Relaxed crystal structures

NbAsTe (Immm), relaxed in r2SCAN:
{"group": "Immm", "cell": {"a": 3.677, "b": 5.361, "c": 13.018}, "sites": [["Nb", "4i", 0, 0, 0.3868], ["As", "4g", 0, 0.2533, 0], ["Te", "4j", 0.5, 0, 0.2106]]}

Nb24As24Te24F (Fmmm), no spin, relaxed in r2SCAN:
{"group": "Fmmm", "cell": {"a": 22.302, "b": 10.75, "c": 25.923}, "sites": [["F", "4a", 0, 0, 0], ["As", "16o", 0.09, 0.1338, 0], ["As", "16o", 0.2494, 0.1257, 0], ["As", "16o", 0.4123, 0.1291, 0], ["As", "16m", 0, 0.1243, 0.2504], ["As", "32p", 0.1643, 0.1218, 0.2504], ["Nb", "16m", 0, 0.2493, 0.0546], ["Nb", "32p", 0.1718, 0.2521, 0.0589], ["Nb", "16n", 0.0808, 0, 0.1934], ["Nb", "16n", 0.2496, 0, 0.1949], ["Nb", "16n", 0.4193, 0, 0.1923], ["Te", "8i", 0, 0, 0.1056], ["Te", "16n", 0.1675, 0, 0.1068], ["Te", "16n", 0.3319, 0, 0.1067], ["Te", "8i", 0, 0, 0.3976], ["Te", "32p", 0.0826, 0.25, 0.1433], ["Te", "16j", 0.25, 0.25, 0.1474]]}
